Relaxed structures from a DFT study of atomic B adsorbed on Al-terminated Al3Ti(110)

They can include metastable forms and reference structures, such as a clean host or a free molecule. Learned potentials proposed many of the starting structures, and made any amorphous part.

A slab (Al66BTi18), relaxed in rev-vdW-DF2 with the first 48 atoms held:
85
Lattice="10.842 0 0 -2.7105 12.9145 0 0 0 22.5" pbc="T T F"
Al 1.355 2.152 6
Al 4.066 2.152 6
Al 6.776 2.152 6
Al 9.487 2.152 6
Al -1.355 6.457 6
Al 1.355 6.457 6
Al 4.066 6.457 6
Al 6.776 6.457 6
Al -1.355 10.762 6
Al 1.355 10.762 6
Al 4.066 10.762 6
Al 6.776 10.762 6
Al 0 0 7.355
Ti 2.711 0 7.355
Al 5.421 0 7.355
Ti 8.132 0 7.355
Ti 0 4.305 7.355
Al 2.71 4.305 7.355
Ti 5.421 4.305 7.355
Al 8.132 4.305 7.355
Al 0 8.61 7.355
Ti 2.711 8.61 7.355
Al 5.421 8.61 7.355
Ti 8.131 8.61 7.355
Al 1.355 2.152 8.71
Al 4.066 2.152 8.71
Al 6.776 2.152 8.71
Al 9.487 2.152 8.71
Al -1.355 6.457 8.71
Al 1.355 6.457 8.71
Al 4.066 6.457 8.71
Al 6.776 6.457 8.71
Al -1.355 10.762 8.71
Al 1.355 10.762 8.71
Al 4.066 10.762 8.71
Al 6.776 10.762 8.71
Ti 0 0 10.066
Al 2.711 0 10.066
Ti 5.421 0 10.066
Al 8.132 0 10.066
Al 0 4.305 10.066
Ti 2.71 4.305 10.066
Al 5.421 4.305 10.066
Ti 8.132 4.305 10.066
Ti 0 8.61 10.066
Al 2.711 8.61 10.066
Ti 5.421 8.61 10.066
Al 8.131 8.61 10.066
Al 1.354 2.148 11.41
Al 4.061 2.151 11.411
Al 6.774 2.153 11.415
Al 9.488 2.157 11.415
Al 1.362 6.436 11.422
Al 4.067 6.445 11.388
Al 6.765 6.46 11.41
Al 9.481 6.453 11.409
Al -1.362 10.766 11.408
Al 1.361 10.783 11.422
Al 4.068 10.773 11.393
Al 6.767 10.761 11.412
Al -0.117 8.608 12.692
Ti 8.139 0.009 12.784
Ti 0.001 4.329 12.8
Ti 5.425 4.295 12.781
Ti 2.654 8.609 12.834
Ti 8.073 8.611 12.753
Ti 0.001 12.894 12.8
Al 0.005 0.021 12.982
Al 2.713 4.307 12.99
Al 8.135 4.286 12.976
Al 5.397 8.614 12.969
Al 2.714 12.911 12.988
Al 4.099 6.414 14.025
Al 4.1 10.81 14.031
Al 4.073 2.139 14.066
Al 1.364 2.16 14.068
Al 6.78 2.15 14.072
Al 9.493 2.163 14.075
Al -1.362 6.489 14.074
Al 6.783 6.467 14.062
Al -1.358 10.728 14.072
Al 6.785 10.755 14.065
Al 1.322 6.481 14.181
Al 1.325 10.745 14.185
B 1.141 8.614 14.423

A slab (Al66BTi18), relaxed in rev-vdW-DF2 with the first 48 atoms held:
85
Lattice="10.842 0 0 -2.7105 12.9145 0 0 0 22.5" pbc="T T F"
Al 1.355 2.152 6
Al 4.066 2.152 6
Al 6.776 2.152 6
Al 9.487 2.152 6
Al -1.355 6.457 6
Al 1.355 6.457 6
Al 4.066 6.457 6
Al 6.776 6.457 6
Al -1.355 10.762 6
Al 1.355 10.762 6
Al 4.066 10.762 6
Al 6.776 10.762 6
Al 0 0 7.355
Ti 2.711 0 7.355
Al 5.421 0 7.355
Ti 8.132 0 7.355
Ti 0 4.305 7.355
Al 2.71 4.305 7.355
Ti 5.421 4.305 7.355
Al 8.132 4.305 7.355
Al 0 8.61 7.355
Ti 2.711 8.61 7.355
Al 5.421 8.61 7.355
Ti 8.131 8.61 7.355
Al 1.355 2.152 8.71
Al 4.066 2.152 8.71
Al 6.776 2.152 8.71
Al 9.487 2.152 8.71
Al -1.355 6.457 8.71
Al 1.355 6.457 8.71
Al 4.066 6.457 8.71
Al 6.776 6.457 8.71
Al -1.355 10.762 8.71
Al 1.355 10.762 8.71
Al 4.066 10.762 8.71
Al 6.776 10.762 8.71
Ti 0 0 10.066
Al 2.711 0 10.066
Ti 5.421 0 10.066
Al 8.132 0 10.066
Al 0 4.305 10.066
Ti 2.71 4.305 10.066
Al 5.421 4.305 10.066
Ti 8.132 4.305 10.066
Ti 0 8.61 10.066
Al 2.711 8.61 10.066
Ti 5.421 8.61 10.066
Al 8.131 8.61 10.066
Al 9.506 2.14 11.36
Al 1.367 2.154 11.406
Al 4.087 2.158 11.404
Al 1.328 6.463 11.408
Al 4.031 6.486 11.387
Al 6.756 6.475 11.4
Al 9.474 6.464 11.411
Al 4.051 10.742 11.393
Al 6.801 10.721 11.384
Al -1.342 10.761 11.414
Al 1.356 10.769 11.411
Al 6.796 2.164 11.656
Ti 5.307 4.423 12.739
Ti 5.481 12.798 12.703
Ti 2.751 0.025 12.812
Ti -0.077 4.283 12.796
Ti 2.685 8.609 12.775
Ti 8.131 8.599 12.794
Al 2.611 4.356 12.919
Al 8.082 4.377 12.867
Al 5.404 8.604 12.941
Al -2.668 12.871 12.933
Al -0.009 8.614 12.97
Al 5.502 0.126 13.156
B 7.316 1.249 14.014
Al 9.316 2.092 14.003
Al 3.937 2.241 14.044
Al 3.982 6.503 14.043
Al 4.082 10.735 14.041
Al 6.816 10.716 14.047
Al 1.255 2.151 14.052
Al 1.288 6.467 14.071
Al 6.721 6.459 14.07
Al 9.445 6.463 14.072
Al -1.317 10.755 14.075
Al 1.394 10.786 14.054
Al 6.406 3 14.584

A slab (Al66BTi18), relaxed in rev-vdW-DF2 with the first 48 atoms held:
85
Lattice="10.842 0 0 -2.7105 12.9145 0 0 0 22.5" pbc="T T F"
Al 1.355 2.152 6
Al 4.066 2.152 6
Al 6.776 2.152 6
Al 9.487 2.152 6
Al -1.355 6.457 6
Al 1.355 6.457 6
Al 4.066 6.457 6
Al 6.776 6.457 6
Al -1.355 10.762 6
Al 1.355 10.762 6
Al 4.066 10.762 6
Al 6.776 10.762 6
Al 0 0 7.355
Ti 2.711 0 7.355
Al 5.421 0 7.355
Ti 8.132 0 7.355
Ti 0 4.305 7.355
Al 2.71 4.305 7.355
Ti 5.421 4.305 7.355
Al 8.132 4.305 7.355
Al 0 8.61 7.355
Ti 2.711 8.61 7.355
Al 5.421 8.61 7.355
Ti 8.131 8.61 7.355
Al 1.355 2.152 8.71
Al 4.066 2.152 8.71
Al 6.776 2.152 8.71
Al 9.487 2.152 8.71
Al -1.355 6.457 8.71
Al 1.355 6.457 8.71
Al 4.066 6.457 8.71
Al 6.776 6.457 8.71
Al -1.355 10.762 8.71
Al 1.355 10.762 8.71
Al 4.066 10.762 8.71
Al 6.776 10.762 8.71
Ti 0 0 10.066
Al 2.711 0 10.066
Ti 5.421 0 10.066
Al 8.132 0 10.066
Al 0 4.305 10.066
Ti 2.71 4.305 10.066
Al 5.421 4.305 10.066
Ti 8.132 4.305 10.066
Ti 0 8.61 10.066
Al 2.711 8.61 10.066
Ti 5.421 8.61 10.066
Al 8.131 8.61 10.066
Al 4.07 2.15 11.423
Al 1.355 2.153 11.43
Al 6.776 2.153 11.416
Al 9.481 2.156 11.423
Al 4.056 6.432 11.445
Al 6.786 6.432 11.443
Al -1.351 6.463 11.408
Al 1.349 6.466 11.411
Al -1.35 10.754 11.411
Al 1.35 10.756 11.408
Al 4.055 10.788 11.444
Al 6.785 10.787 11.445
Al 5.42 8.609 12.513
Ti -0.001 4.33 12.806
Ti 5.42 4.333 12.818
Ti 2.727 8.614 12.792
Ti 8.113 8.607 12.791
Ti -0.001 12.89 12.806
Ti 5.419 12.887 12.817
Al -0.001 8.61 12.93
Al 5.426 0.004 13.002
Al 10.833 0 13.007
Al 2.717 4.306 13.007
Al 8.124 4.301 13.002
Al 9.495 2.139 14.082
Al 1.354 2.153 14.086
Al 4.055 2.166 14.082
Al 6.775 2.153 14.078
Al 1.383 6.477 14.065
Al 9.459 6.476 14.063
Al -1.387 10.742 14.065
Al 1.379 10.745 14.063
Al 4.126 6.635 14.19
Al 6.708 6.637 14.188
Al 4.129 10.583 14.189
Al 6.712 10.584 14.189
B 5.414 8.611 14.568

A slab (Al66BTi18), relaxed in rev-vdW-DF2 with the first 48 atoms held:
85
Lattice="10.842 0 0 -2.7105 12.9145 0 0 0 22.5" pbc="T T F"
Al 1.355 2.152 6
Al 4.066 2.152 6
Al 6.776 2.152 6
Al 9.487 2.152 6
Al -1.355 6.457 6
Al 1.355 6.457 6
Al 4.066 6.457 6
Al 6.776 6.457 6
Al -1.355 10.762 6
Al 1.355 10.762 6
Al 4.066 10.762 6
Al 6.776 10.762 6
Al 0 0 7.355
Ti 2.711 0 7.355
Al 5.421 0 7.355
Ti 8.132 0 7.355
Ti 0 4.305 7.355
Al 2.71 4.305 7.355
Ti 5.421 4.305 7.355
Al 8.132 4.305 7.355
Al 0 8.61 7.355
Ti 2.711 8.61 7.355
Al 5.421 8.61 7.355
Ti 8.131 8.61 7.355
Al 1.355 2.152 8.71
Al 4.066 2.152 8.71
Al 6.776 2.152 8.71
Al 9.487 2.152 8.71
Al -1.355 6.457 8.71
Al 1.355 6.457 8.71
Al 4.066 6.457 8.71
Al 6.776 6.457 8.71
Al -1.355 10.762 8.71
Al 1.355 10.762 8.71
Al 4.066 10.762 8.71
Al 6.776 10.762 8.71
Ti 0 0 10.066
Al 2.711 0 10.066
Ti 5.421 0 10.066
Al 8.132 0 10.066
Al 0 4.305 10.066
Ti 2.71 4.305 10.066
Al 5.421 4.305 10.066
Ti 8.132 4.305 10.066
Ti 0 8.61 10.066
Al 2.711 8.61 10.066
Ti 5.421 8.61 10.066
Al 8.131 8.61 10.066
Al 6.776 2.145 11.412
Al 1.33 2.193 11.384
Al 4.081 2.172 11.394
Al 9.473 2.153 11.414
Al 1.376 6.44 11.4
Al 4.101 6.429 11.387
Al -1.342 6.451 11.411
Al 6.803 6.451 11.408
Al -1.375 10.775 11.36
Al 4.044 10.757 11.403
Al 6.765 10.76 11.406
Al 1.335 10.75 11.655
Ti 2.651 0.117 12.704
Ti 2.824 8.491 12.739
Ti 0 4.316 12.794
Ti 5.447 4.306 12.775
Ti 8.208 8.632 12.795
Ti 5.381 12.89 12.812
Al 10.8 0.044 12.934
Al 2.728 4.31 12.941
Al 0.049 8.538 12.866
Al 5.521 8.558 12.919
Al 8.141 4.301 12.97
Al 2.629 12.79 13.155
Al 1.315 2.199 14.047
Al 4.05 2.179 14.041
Al 4.15 6.411 14.043
Al 4.194 10.674 14.043
Al -1.185 10.822 14.003
B 0.815 11.665 14.015
Al 6.738 2.129 14.054
Al 9.449 2.16 14.075
Al 6.843 6.448 14.071
Al -1.314 6.451 14.072
Al 1.411 6.455 14.07
Al 6.876 10.764 14.052
Al 1.725 9.914 14.585
